Relaxed structures from a DFT study of the C49 ZrSi2(001) / 4 atomic planes of hcp Ru(0001) / C49 ZrSi2(001) junction

They can include metastable forms and reference structures, such as a clean host or a free molecule. Learned potentials proposed many of the starting structures, and made any amorphous part.

The stack (Ru68Si114Zr57), relaxed in r2SCAN under constraints:
239
Lattice="7.3019 0 0 -0.1704 14.9265 0 0 0 47" pbc="T T F"
Si 1.82 0.816 6.5
Si 5.47 0.816 6.5
Zr -0.037 3.165 6.5
Zr 3.614 3.165 6.5
Si 1.768 5.313 6.5
Si 5.419 5.313 6.5
Si -0.091 8.28 6.5
Si 3.56 8.28 6.5
Zr 1.704 10.628 6.5
Zr 5.354 10.628 6.5
Si -0.143 12.776 6.5
Si 3.508 12.776 6.5
Si 1.795 2.345 8.337
Si 5.446 2.345 8.337
Si 3.588 5.312 8.337
Si 7.238 5.312 8.337
Zr 1.741 7.46 8.337
Zr 5.392 7.46 8.337
Si 3.536 9.808 8.337
Si 7.187 9.808 8.337
Si 1.677 12.775 8.337
Si 5.328 12.775 8.337
Zr -0.17 14.923 8.337
Zr 3.481 14.923 8.337
Si 1.82 0.816 10.174
Si 5.47 0.816 10.174
Zr -0.037 3.165 10.174
Zr 3.614 3.165 10.174
Si 1.768 5.313 10.174
Si 5.419 5.313 10.174
Si -0.091 8.28 10.174
Si 3.56 8.28 10.174
Zr 1.704 10.628 10.174
Zr 5.354 10.628 10.174
Si -0.143 12.776 10.174
Si 3.508 12.776 10.174
Si 1.792 2.359 12.007
Si 5.449 2.351 12.005
Si 3.585 5.304 12.029
Si 7.233 5.307 12.031
Zr 1.736 7.467 12.035
Zr 5.391 7.469 12.04
Si 3.538 9.786 12.026
Si 7.187 9.803 12.024
Si 1.678 12.759 12.008
Si 5.329 12.759 12.015
Zr -0.167 14.924 12.007
Zr 3.484 14.924 12.017
Si 1.816 0.812 13.812
Si 5.486 0.819 13.83
Zr 3.621 3.136 13.862
Zr 7.255 3.142 13.861
Si 1.751 5.309 13.887
Si 5.404 5.313 13.886
Si 3.563 8.238 13.881
Si 7.206 8.284 13.882
Zr 1.711 10.597 13.867
Zr 5.349 10.587 13.875
Si -0.139 12.771 13.867
Si 3.501 12.758 13.855
Zr 3.494 14.914 15.6
Zr 0.021 0.02 15.653
Si 1.806 2.223 15.69
Zr 1.719 7.466 15.716
Zr 5.402 7.451 15.735
Si 1.675 12.818 15.685
Si 5.335 12.774 15.677
Si 5.46 2.188 15.751
Si 3.573 5.282 15.759
Si 7.211 5.315 15.754
Si 3.522 9.632 15.77
Si -0.095 9.773 15.76
Zr 3.583 3.047 17.449
Zr -0.001 3.107 17.468
Si 1.688 5.365 17.497
Zr 5.279 10.623 17.476
Zr 1.769 10.721 17.487
Si 7.038 12.986 17.587
Si 5.434 0.302 17.688
Si 2.009 0.73 17.678
Si 5.29 5.284 17.738
Si 0.067 8.435 17.748
Si 3.599 12.996 17.686
Si 3.619 7.933 17.766
Ru 0.196 0.163 19.076
Ru 1.647 7.215 19.106
Ru 5.261 13.321 19.515
Ru 2.662 14.289 19.622
Ru 2.379 1.981 19.707
Ru 1.924 4.582 19.728
Ru 6.721 5.439 19.706
Ru 4.125 6.382 19.701
Ru 3.184 11.629 19.69
Ru 0.547 12.436 19.727
Ru 4.948 1.188 19.754
Ru 4.655 3.771 19.756
Ru 6.164 8.163 19.752
Ru 3.638 9.048 19.798
Ru 0.926 9.773 19.798
Ru 7.093 2.825 19.932
Ru 5.734 10.735 19.951
Ru 1.119 13.997 21.705
Ru 3.418 0.801 21.773
Ru 3.016 3.474 21.823
Ru 2.519 6.108 21.778
Ru -0.012 6.96 21.84
Ru 1.619 11.314 21.825
Ru 3.723 13.109 21.767
Ru 5.872 14.853 21.752
Ru 0.874 1.666 21.853
Ru 5.554 2.572 21.9
Ru 0.428 4.357 21.87
Ru 5.15 5.224 21.854
Ru 4.649 7.818 21.876
Ru 2.064 8.681 21.872
Ru 6.776 9.544 21.919
Ru 4.187 10.472 21.906
Ru 6.326 12.238 21.85
Ru 0.292 0.212 23.828
Ru 4.987 1.115 23.891
Ru 2.446 1.98 23.876
Ru 7.114 2.872 23.93
Ru 1.994 4.652 23.939
Ru 3.16 11.636 23.927
Ru 0.587 12.521 23.857
Ru 5.277 13.4 23.86
Ru 2.701 14.275 23.877
Ru 4.557 3.736 23.957
Ru 6.705 5.543 23.968
Ru 4.106 6.359 23.955
Ru 1.511 7.246 23.973
Ru 6.312 8.095 24.003
Ru 3.622 8.995 23.98
Ru 1.053 9.868 23.987
Ru 5.75 10.757 23.969
Ru 1.139 14.005 25.916
Ru 5.864 14.879 25.89
Ru 0.863 1.737 25.955
Ru 2.982 3.434 25.996
Ru 0.455 4.344 26.014
Ru 4.738 7.811 26.021
Ru 1.603 11.397 26.01
Ru 6.326 12.222 26.035
Ru 3.703 13.066 26.034
Ru 3.467 0.799 26.079
Ru 5.13 5.165 26.081
Ru 2.592 6.051 26.113
Ru 6.812 9.61 26.097
Ru 4.175 10.456 26.083
Ru 5.618 2.568 26.16
Ru 2.137 8.78 26.188
Ru -0.068 6.97 26.782
Si 5.159 13.587 27.778
Si 2.322 1.915 27.91
Si 0.481 12.699 27.93
Si 2.612 14.165 27.873
Si 1.443 5.364 28.04
Zr 0.127 0.402 28.115
Si 4.872 1.276 28.082
Si 5.2 6.442 28.054
Si 4.028 8.771 28.058
Si 1.9 7.669 28.244
Si 7.082 8.839 28.377
Zr 7.098 3.39 28.547
Zr 3.862 3.972 28.487
Zr 1.986 10.633 28.566
Zr 5.478 11.007 28.554
Si 1.808 4.393 30.226
Zr -0.001 6.675 30.233
Si 3.611 12.01 30.208
Si 3.712 1.518 30.332
Zr 3.6 6.737 30.312
Si 5.465 8.852 30.315
Si 0.04 11.864 30.251
Si 5.536 4.522 30.378
Zr 1.77 14.158 30.408
Zr 5.372 14.184 30.385
Si 0.078 1.431 30.534
Si 1.743 8.799 30.542
Si 1.802 5.884 32.134
Zr 5.439 11.014 32.136
Si 1.902 1.429 32.17
Si 5.518 1.439 32.16
Zr 0.043 3.597 32.197
Zr 3.685 3.616 32.165
Si 5.491 5.979 32.173
Si -0.063 8.833 32.167
Si 3.642 8.85 32.157
Zr 1.788 11.015 32.167
Si -0.074 13.319 32.157
Si 3.582 13.31 32.154
Si 0.066 1.411 34.046
Si 3.72 1.417 34.031
Si 1.861 4.385 34.019
Si 5.501 4.405 34.014
Zr 0.004 6.71 34.014
Zr 3.643 6.711 33.987
Si 1.805 8.866 34.029
Si 5.446 8.869 34.037
Si -0.055 11.824 34.011
Si 3.608 11.832 34.018
Zr 1.745 14.169 34.002
Zr 5.395 14.17 34.003
Si 1.884 1.401 35.86
Si 5.535 1.401 35.86
Zr 0.038 3.548 35.86
Zr 3.689 3.548 35.86
Si 1.832 5.897 35.86
Si 5.483 5.897 35.86
Si -0.027 8.864 35.86
Si 3.624 8.864 35.86
Zr 1.778 11.012 35.86
Zr 5.429 11.012 35.86
Si -0.078 13.36 35.86
Si 3.573 13.36 35.86
Si 0.064 1.401 37.697
Si 3.715 1.401 37.697
Si 1.856 4.369 37.697
Si 5.507 4.369 37.697
Zr 0 6.717 37.697
Zr 3.651 6.717 37.697
Si 1.805 8.865 37.697
Si 5.456 8.865 37.697
Si -0.054 11.832 37.697
Si 3.597 11.832 37.697
Zr 1.74 14.18 37.697
Zr 5.391 14.18 37.697
Si 1.884 1.401 39.534
Si 5.535 1.401 39.534
Zr 0.038 3.548 39.534
Zr 3.689 3.548 39.534
Si 1.832 5.897 39.534
Si 5.483 5.897 39.534
Si -0.027 8.864 39.534
Si 3.624 8.864 39.534
Zr 1.778 11.012 39.534
Zr 5.429 11.012 39.534
Si -0.078 13.36 39.534
Si 3.573 13.36 39.534

The stack (Ru68Si112Zr56), relaxed in r2SCAN under constraints:
236
Lattice="7.3019 0 0 -0.1704 14.9265 0 0 0 47" pbc="T T F"
Si 1.82 0.816 6.5
Si 5.47 0.816 6.5
Zr -0.037 3.165 6.5
Zr 3.614 3.165 6.5
Si 1.768 5.313 6.5
Si 5.419 5.313 6.5
Si -0.091 8.28 6.5
Si 3.56 8.28 6.5
Zr 1.704 10.628 6.5
Zr 5.354 10.628 6.5
Si -0.143 12.776 6.5
Si 3.508 12.776 6.5
Si 1.795 2.345 8.337
Si 5.446 2.345 8.337
Si 3.588 5.312 8.337
Si 7.238 5.312 8.337
Zr 1.741 7.46 8.337
Zr 5.392 7.46 8.337
Si 3.536 9.808 8.337
Si 7.187 9.808 8.337
Si 1.677 12.775 8.337
Si 5.328 12.775 8.337
Zr -0.17 14.923 8.337
Zr 3.481 14.923 8.337
Si 1.82 0.816 10.174
Si 5.47 0.816 10.174
Zr -0.037 3.165 10.174
Zr 3.614 3.165 10.174
Si 1.768 5.313 10.174
Si 5.419 5.313 10.174
Si -0.091 8.28 10.174
Si 3.56 8.28 10.174
Zr 1.704 10.628 10.174
Zr 5.354 10.628 10.174
Si -0.143 12.776 10.174
Si 3.508 12.776 10.174
Si 1.799 2.354 12.005
Si 5.443 2.358 12.005
Si 3.581 5.309 12.033
Si 7.234 5.305 12.032
Zr 1.739 7.469 12.041
Zr 5.385 7.468 12.036
Si 3.533 9.801 12.026
Si 7.188 9.784 12.028
Si 1.679 12.758 12.016
Si 5.329 12.759 12.011
Zr -0.167 14.923 12.016
Zr 3.486 14.924 12.005
Si 1.843 0.817 13.825
Si 5.468 0.815 13.811
Zr -0.032 3.138 13.862
Zr 3.609 3.147 13.858
Si 1.749 5.319 13.892
Si 5.403 5.311 13.886
Si -0.089 8.23 13.883
Si 3.548 8.284 13.889
Zr 1.696 10.588 13.874
Zr 5.36 10.592 13.867
Si 3.511 12.77 13.869
Si 7.151 12.757 13.862
Zr 0.02 0 15.585
Zr 3.682 0.017 15.656
Si 1.813 2.209 15.734
Si 5.459 2.214 15.695
Zr 5.362 7.467 15.717
Si 1.681 12.787 15.686
Si 5.331 12.823 15.688
Si 3.552 5.311 15.762
Si 7.209 5.28 15.768
Zr 1.741 7.452 15.757
Si 7.169 9.628 15.765
Si 3.544 9.782 15.765
Zr 7.236 3.025 17.448
Zr 3.65 3.104 17.46
Si 5.313 5.377 17.522
Zr 1.6 10.635 17.473
Zr 5.426 10.731 17.454
Si 1.796 0.457 17.631
Si 3.354 12.995 17.636
Si 5.703 0.672 17.714
Si 1.667 5.251 17.698
Si -0.085 13.031 17.678
Si 7.203 7.948 17.761
Si 3.747 8.491 17.775
Ru 3.826 0.169 19.05
Ru 5.271 7.216 19.151
Ru 1.559 13.345 19.571
Ru 6.02 1.976 19.722
Ru 5.63 4.541 19.704
Ru 3.073 5.39 19.694
Ru 0.508 6.348 19.651
Ru 2.511 8.148 19.731
Ru 6.806 11.646 19.714
Ru 4.255 12.427 19.744
Ru 6.342 14.239 19.687
Ru 1.336 1.13 19.784
Ru 0.986 3.77 19.759
Ru 0.027 9.085 19.769
Ru 4.591 9.845 19.813
Ru 3.462 2.784 19.933
Ru 2.125 10.73 19.931
Ru 5.429 0.511 21.827
Ru 0.289 2.259 21.838
Ru 7.156 4.927 21.79
Ru 4.622 5.835 21.77
Ru 2.003 6.651 21.794
Ru 6.679 7.548 21.794
Ru 6.206 10.144 21.848
Ru 5.77 12.835 21.797
Ru 3.176 13.718 21.78
Ru 0.612 14.56 21.793
Ru 2.871 1.342 21.902
Ru 5.024 3.129 21.858
Ru 2.474 4.046 21.892
Ru 4.089 8.363 21.855
Ru 1.528 9.271 21.917
Ru 3.653 11.058 21.913
Ru 1.055 11.946 21.851
Ru 6.034 1.985 23.921
Ru 0.873 3.704 23.873
Ru 5.557 4.607 23.878
Ru 3.054 5.529 23.929
Ru 0.427 6.407 23.877
Ru 5.163 7.266 23.946
Ru 6.766 11.631 23.856
Ru 4.216 12.561 23.915
Ru 1.636 13.391 23.922
Ru 6.344 14.309 23.879
Ru 3.884 0.218 23.952
Ru 1.343 1.098 23.991
Ru 3.482 2.831 23.985
Ru 2.549 8.137 24.042
Ru -0.032 8.983 23.954
Ru 4.631 9.843 23.953
Ru 2.06 10.73 23.956
Ru 7.122 4.905 25.807
Ru 5.808 12.845 25.911
Ru 5.05 3.204 26.027
Ru 2.405 4.045 25.974
Ru 1.945 6.618 26.021
Ru 6.164 10.225 25.992
Ru 3.639 11.073 26.028
Ru 0.935 11.82 25.978
Ru 0.609 14.489 26.045
Ru 5.477 0.569 26.054
Ru 0.254 2.329 26.092
Ru 4.661 5.79 26.083
Ru 6.729 7.478 26.135
Ru 4.127 8.427 26.146
Ru 3.18 13.626 26.074
Ru 2.934 1.452 26.347
Ru 1.588 9.239 26.663
Si 6.439 14.596 27.94
Si 3.906 14.876 27.933
Si 1.65 2.936 27.971
Si 1.562 0.515 28.08
Si 5.183 7.264 28.073
Si 3.467 9.878 28.059
Si -0.085 10.281 28.068
Si 1.453 7.32 28.237
Zr 3.39 5.076 28.314
Zr 7.014 5.071 28.308
Zr 5.069 12.221 28.325
Zr 1.677 12.571 28.305
Si 5.221 3.95 29.947
Zr 3.399 1.828 29.98
Zr 7.13 1.806 29.954
Si 1.585 4.153 30.034
Si 3.371 7.203 30.038
Si 7.012 7.212 30.031
Si 7.053 11.634 30.031
Zr 1.536 9.346 30.093
Zr 5.217 9.331 30.098
Si 3.322 11.496 30.093
Si 5.126 14.567 30.055
Si 1.484 14.583 30.272
Si 1.601 2.636 31.859
Si 5.262 2.645 31.855
Zr 3.415 4.983 31.884
Zr 7.028 4.983 31.868
Si 1.553 7.159 31.885
Si 5.196 7.166 31.885
Si 3.364 10.059 31.931
Si 7.017 10.137 31.912
Zr 1.512 12.439 31.947
Zr 5.155 12.453 31.896
Si 3.323 14.634 31.89
Si 6.94 14.635 31.892
Zr 3.444 1.857 33.71
Zr 7.094 1.855 33.709
Si 1.583 4.187 33.717
Si 5.238 4.171 33.731
Si 3.377 7.146 33.735
Si 7.03 7.148 33.727
Zr 1.533 9.314 33.747
Zr 5.192 9.311 33.737
Si 3.343 11.634 33.748
Si 6.98 11.656 33.752
Si 1.471 14.624 33.761
Si 5.124 14.625 33.762
Si 1.614 2.668 35.582
Si 5.265 2.668 35.582
Zr 3.408 5.017 35.582
Zr 7.059 5.017 35.582
Si 1.562 7.164 35.582
Si 5.213 7.164 35.582
Si 3.354 10.131 35.582
Si 7.005 10.131 35.582
Zr 1.498 12.48 35.582
Zr 5.149 12.48 35.582
Si 3.302 14.628 35.582
Si 6.953 14.628 35.582
Zr 3.446 1.848 37.419
Zr 7.097 1.848 37.419
Si 1.589 4.197 37.419
Si 5.24 4.197 37.419
Si 3.382 7.164 37.419
Si 7.032 7.164 37.419
Zr 1.535 9.311 37.419
Zr 5.186 9.311 37.419
Si 3.33 11.66 37.419
Si 6.981 11.66 37.419
Si 1.471 14.627 37.419
Si 5.122 14.627 37.419
Si 1.614 2.668 39.256
Si 5.265 2.668 39.256
Zr 3.408 5.017 39.256
Zr 7.059 5.017 39.256
Si 1.562 7.164 39.256
Si 5.213 7.164 39.256
Si 3.354 10.131 39.256
Si 7.005 10.131 39.256
Zr 1.498 12.48 39.256
Zr 5.149 12.48 39.256
Si 3.302 14.628 39.256
Si 6.953 14.628 39.256

The stack (Ru68Si116Zr58), relaxed in r2SCAN under constraints:
242
Lattice="7.3019 0 0 -0.1704 14.9265 0 0 0 47" pbc="T T F"
Si 1.82 0.816 6.5
Si 5.47 0.816 6.5
Zr -0.037 3.165 6.5
Zr 3.614 3.165 6.5
Si 1.768 5.313 6.5
Si 5.419 5.313 6.5
Si -0.091 8.28 6.5
Si 3.56 8.28 6.5
Zr 1.704 10.628 6.5
Zr 5.354 10.628 6.5
Si -0.143 12.776 6.5
Si 3.508 12.776 6.5
Si 1.795 2.345 8.337
Si 5.446 2.345 8.337
Si 3.588 5.312 8.337
Si 7.238 5.312 8.337
Zr 1.741 7.46 8.337
Zr 5.392 7.46 8.337
Si 3.536 9.808 8.337
Si 7.187 9.808 8.337
Si 1.677 12.775 8.337
Si 5.328 12.775 8.337
Zr -0.17 14.923 8.337
Zr 3.481 14.923 8.337
Si 1.82 0.816 10.174
Si 5.47 0.816 10.174
Zr -0.037 3.165 10.174
Zr 3.614 3.165 10.174
Si 1.768 5.313 10.174
Si 5.419 5.313 10.174
Si -0.091 8.28 10.174
Si 3.56 8.28 10.174
Zr 1.704 10.628 10.174
Zr 5.354 10.628 10.174
Si -0.143 12.776 10.174
Si 3.508 12.776 10.174
Zr 3.638 0.006 12.027
Si 1.776 2.332 12.03
Si 5.44 2.32 12.032
Si 3.592 5.296 12.006
Si 7.236 5.292 12.019
Zr 1.751 7.457 12.015
Zr 5.398 7.46 12.009
Si 3.545 9.834 12
Si 7.182 9.806 12.007
Si 1.672 12.776 12.004
Si 5.33 12.774 11.994
Zr 7.3 0.003 12.052
Si -0.084 8.291 13.826
Si 3.602 8.323 13.801
Si 5.442 0.75 13.875
Si 1.821 0.828 13.91
Zr 3.583 3.128 13.865
Zr 7.238 3.115 13.911
Si 1.753 5.271 13.89
Si 5.437 5.291 13.888
Zr 1.703 10.608 13.854
Zr 5.362 10.617 13.883
Si 3.543 12.799 13.862
Si 7.135 12.788 13.869
Zr 1.867 7.487 15.505
Si 1.719 12.832 15.481
Si 3.604 5.335 15.603
Zr 5.391 7.477 15.622
Si 5.326 2.203 15.679
Si 3.48 9.727 15.715
Si 5.314 12.743 15.715
Zr -0.157 14.891 15.747
Zr 3.622 0.015 15.801
Si 1.773 2.302 15.827
Si -0.048 5.245 15.823
Si -0.08 9.581 15.785
Zr 1.536 10.961 17.424
Zr 3.682 3.377 17.539
Zr 5.289 10.501 17.464
Zr 6.967 2.71 17.558
Si 3.715 12.752 17.636
Zr 0.4 7.624 17.845
Si 1.52 13.869 17.783
Si 6.697 12.768 17.937
Si 5.667 0.177 18.003
Si 2.085 1.275 17.985
Si 5.742 5.359 18.019
Si 3.097 6.236 17.969
Si 1.094 4.833 18.12
Si 2.813 8.789 18.081
Si 5.122 7.903 18.255
Ru 3.381 14.575 19.233
Ru 1.12 12.725 19.814
Ru 0.854 0.521 19.88
Ru 6.383 11.041 19.915
Ru 3.714 11.863 19.86
Ru 5.631 1.42 19.993
Ru 3.001 2.233 20.026
Ru 5.121 3.944 19.976
Ru 2.573 4.812 20.013
Ru 7.224 5.755 19.988
Ru 4.593 6.523 20.014
Ru 2.053 7.46 20.042
Ru 4.177 9.283 19.957
Ru 1.566 10.058 19.967
Ru 5.835 13.668 19.962
Ru 0.455 3.136 20.068
Ru 6.713 8.398 20.055
Ru 4.786 10.755 22.012
Ru 2.183 11.622 21.998
Ru 6.912 12.499 22.028
Ru 4.221 13.381 21.963
Ru 1.755 14.248 22.012
Ru 6.612 0.2 22.063
Ru 4.055 1.054 22.089
Ru 1.449 1.927 22.115
Ru 6.211 2.844 22.135
Ru 3.584 3.677 22.142
Ru 5.688 5.429 22.136
Ru 0.504 7.19 22.131
Ru 5.195 8.06 22.116
Ru 2.63 8.956 22.086
Ru 0.039 9.866 22.075
Ru 0.998 4.572 22.16
Ru 3.096 6.301 22.161
Ru 4.206 9.29 24.146
Ru 1.625 10.173 24.099
Ru 6.314 11.072 24.131
Ru 3.758 11.91 24.094
Ru 1.144 12.807 24.119
Ru 5.859 13.642 24.126
Ru 3.299 14.544 24.13
Ru 0.873 0.492 24.162
Ru 5.623 1.348 24.186
Ru 2.993 2.235 24.238
Ru 5.132 3.979 24.243
Ru 4.67 6.6 24.215
Ru 2.061 7.501 24.167
Ru 6.77 8.375 24.163
Ru 0.528 3.091 24.281
Ru 2.552 4.849 24.259
Ru -0.061 5.728 24.252
Ru 0.05 9.884 26.144
Ru 2.635 9.001 26.18
Ru 2.185 11.676 26.166
Ru 4.303 13.368 26.2
Ru 1.771 14.256 26.241
Ru 6.624 0.147 26.28
Ru 4.087 1.044 26.322
Ru 6.236 2.791 26.278
Ru 3.098 6.383 26.276
Ru 0.521 7.207 26.334
Ru 5.198 8.059 26.297
Ru 4.79 10.735 26.34
Ru 1.013 4.606 26.387
Ru 5.684 5.439 26.365
Ru 6.948 12.504 26.37
Ru 3.649 3.766 26.459
Ru 1.445 1.952 27.01
Si 6.664 8.567 28.046
Si 4.128 9.193 28.129
Si 3.642 11.87 28.136
Si 2.009 7.689 28.209
Si 2.957 0.327 28.251
Si 6.714 1.413 28.282
Si 5.552 3.74 28.334
Si 6.22 11.212 28.301
Zr 1.48 10.315 28.361
Si 3.433 2.622 28.494
Si 1.32 3.811 28.637
Zr 5.209 13.881 28.725
Zr 3.511 5.617 28.836
Zr 7.005 5.981 28.823
Zr 1.144 13.296 28.791
Zr 1.525 1.648 30.478
Si 1.567 6.838 30.517
Si 5.139 6.99 30.468
Si 3.163 14.306 30.464
Zr 5.134 1.715 30.568
Si 6.998 3.824 30.576
Zr 6.904 9.161 30.643
Si 5.069 11.421 30.579
Si 6.886 14.424 30.624
Zr 3.294 9.134 30.664
Si 3.275 3.773 30.795
Si 1.439 11.336 30.781
Si 3.331 0.859 32.383
Si 7.021 0.953 32.424
Si 1.469 3.808 32.422
Si 5.17 3.826 32.413
Zr 3.316 5.991 32.426
Zr 6.967 5.99 32.394
Si 1.453 8.298 32.415
Si 5.11 8.29 32.411
Si 3.26 11.333 32.419
Si 6.873 11.345 32.407
Zr 1.4 13.502 32.442
Zr 5.04 13.521 32.412
Zr 5.171 1.686 34.241
Zr 1.532 1.685 34.267
Si 3.334 3.842 34.283
Si 6.975 3.845 34.291
Si 1.472 6.801 34.266
Si 5.136 6.811 34.274
Zr 3.273 9.149 34.256
Zr 6.922 9.149 34.258
Si 1.424 11.317 34.297
Si 5.079 11.323 34.282
Si 3.217 14.289 34.27
Si 6.858 14.307 34.265
Si 3.359 0.875 36.113
Si 7.01 0.875 36.113
Si 1.501 3.842 36.113
Si 5.151 3.842 36.113
Zr 3.305 5.99 36.113
Zr 6.956 5.99 36.113
Si 1.449 8.338 36.113
Si 5.1 8.338 36.113
Si 3.241 11.305 36.113
Si 6.892 11.305 36.113
Zr 1.394 13.453 36.113
Zr 5.045 13.453 36.113
Zr 1.527 1.695 37.95
Zr 5.178 1.695 37.95
Si 3.332 3.843 37.95
Si 6.983 3.843 37.95
Si 1.473 6.81 37.95
Si 5.124 6.81 37.95
Zr 3.267 9.158 37.95
Zr 6.918 9.158 37.95
Si 1.421 11.306 37.95
Si 5.072 11.306 37.95
Si 3.213 14.273 37.95
Si 6.864 14.273 37.95
Si 3.359 0.875 39.787
Si 7.01 0.875 39.787
Si 1.501 3.842 39.787
Si 5.151 3.842 39.787
Zr 3.305 5.99 39.787
Zr 6.956 5.99 39.787
Si 1.449 8.338 39.787
Si 5.1 8.338 39.787
Si 3.241 11.305 39.787
Si 6.892 11.305 39.787
Zr 1.394 13.453 39.787
Zr 5.045 13.453 39.787

One of the parted halves (Ru68Si56Zr28), relaxed in r2SCAN with the first 36 atoms held:
152
Lattice="7.3019 0 0 -0.1704 14.9265 0 0 0 47" pbc="T T F"
Si 1.82 0.816 6.5
Si 5.47 0.816 6.5
Zr -0.037 3.165 6.5
Zr 3.614 3.165 6.5
Si 1.768 5.313 6.5
Si 5.419 5.313 6.5
Si -0.091 8.28 6.5
Si 3.56 8.28 6.5
Zr 1.704 10.628 6.5
Zr 5.354 10.628 6.5
Si -0.143 12.776 6.5
Si 3.508 12.776 6.5
Si 1.795 2.345 8.337
Si 5.446 2.345 8.337
Si 3.588 5.312 8.337
Si 7.238 5.312 8.337
Zr 1.741 7.46 8.337
Zr 5.392 7.46 8.337
Si 3.536 9.808 8.337
Si 7.187 9.808 8.337
Si 1.677 12.775 8.337
Si 5.328 12.775 8.337
Zr -0.17 14.923 8.337
Zr 3.481 14.923 8.337
Si 1.82 0.816 10.174
Si 5.47 0.816 10.174
Zr -0.037 3.165 10.174
Zr 3.614 3.165 10.174
Si 1.768 5.313 10.174
Si 5.419 5.313 10.174
Si -0.091 8.28 10.174
Si 3.56 8.28 10.174
Zr 1.704 10.628 10.174
Zr 5.354 10.628 10.174
Si -0.143 12.776 10.174
Si 3.508 12.776 10.174
Zr 3.65 0.005 12.041
Zr 7.297 0.005 12.037
Si 1.799 2.322 12.027
Si 5.445 2.338 12.025
Si 3.589 5.296 12.011
Si 7.24 5.296 12.005
Zr 1.743 7.461 12.017
Zr 5.394 7.461 12.004
Si 3.539 9.819 12.005
Si 7.184 9.822 12.007
Si 1.673 12.766 12.032
Si 5.322 12.77 12.033
Si 3.58 8.288 13.826
Si 7.205 8.275 13.811
Si 1.824 0.774 13.885
Si 5.461 0.82 13.886
Zr -0.029 3.132 13.865
Zr 3.61 3.123 13.875
Si 1.761 5.291 13.856
Si 5.423 5.31 13.869
Zr 1.709 10.598 13.864
Zr 5.346 10.605 13.863
Si 3.493 12.777 13.889
Si 7.143 12.77 13.888
Zr 1.761 7.45 15.582
Si 3.599 5.318 15.668
Si 7.233 5.358 15.665
Zr 5.411 7.487 15.654
Si -0.104 9.67 15.697
Si 3.548 9.657 15.748
Zr 3.486 14.912 15.748
Zr 7.107 14.925 15.711
Si 1.781 2.17 15.774
Si 5.469 2.317 15.761
Si 1.658 12.736 15.766
Si 5.298 12.771 15.763
Zr 3.531 3.17 17.478
Zr 0.041 3.285 17.492
Zr 1.664 10.485 17.465
Zr 5.394 10.557 17.476
Si 7.08 12.833 17.506
Si 5.269 5.548 17.618
Si 5.647 0.989 17.747
Si 1.856 5.604 17.719
Si 3.509 7.797 17.692
Si 0.147 8.127 17.702
Si 3.39 12.713 17.724
Si 1.84 0.478 17.756
Ru 5.586 7.648 19.072
Ru 7.015 14.669 19.136
Ru 3.516 5.879 19.53
Ru 2.207 13.836 19.636
Ru 4.404 0.714 19.712
Ru 1.444 4.185 19.684
Ru 6.103 4.997 19.744
Ru 0.905 6.815 19.697
Ru 0.452 9.405 19.724
Ru 2.756 11.216 19.746
Ru 0.02 12.006 19.699
Ru 4.819 12.88 19.689
Ru 1.881 1.612 19.765
Ru 6.479 2.326 19.767
Ru 3.038 8.631 19.788
Ru 3.993 3.292 19.946
Ru 5.183 10.261 19.94
Ru 0.614 13.549 21.731
Ru 2.876 0.355 21.825
Ru 0.322 1.225 21.82
Ru 7.175 3.869 21.834
Ru 1.992 5.651 21.815
Ru 6.675 6.518 21.785
Ru 4.134 7.385 21.806
Ru 1.511 8.258 21.826
Ru 1.092 10.911 21.828
Ru 3.22 12.689 21.818
Ru 5.352 14.409 21.79
Ru 5.031 2.086 21.894
Ru 2.434 3.019 21.899
Ru 4.589 4.794 21.871
Ru 6.256 9.101 21.887
Ru 3.648 10.019 21.928
Ru 5.812 11.798 21.856
Ru 4.469 0.641 23.946
Ru 3.551 5.945 23.945
Ru 5.673 7.664 23.941
Ru 0.515 9.446 23.949
Ru 0.061 12.093 23.945
Ru 4.772 12.966 23.939
Ru 2.163 13.831 23.937
Ru 6.895 14.703 23.912
Ru 1.867 1.528 23.958
Ru 6.612 2.41 23.952
Ru 4.013 3.303 23.965
Ru 1.415 4.187 23.96
Ru 6.141 5.055 23.958
Ru 0.954 6.81 23.953
Ru 3.088 8.544 23.965
Ru 5.237 10.316 23.967
Ru 2.628 11.216 23.956
Ru 2.917 0.356 25.982
Ru 0.333 1.233 25.997
Ru 5.065 2.114 25.978
Ru 2.461 3.003 25.991
Ru 7.185 3.875 25.999
Ru 4.58 4.765 25.989
Ru 2.004 5.639 25.997
Ru 6.72 6.513 25.996
Ru 4.131 7.394 26.007
Ru 1.53 8.264 25.987
Ru 6.261 9.137 25.998
Ru 3.684 10.023 25.987
Ru 1.096 10.916 25.994
Ru 5.803 11.793 25.98
Ru 3.21 12.664 25.984
Ru 0.636 13.548 25.988
Ru 5.346 14.417 25.984
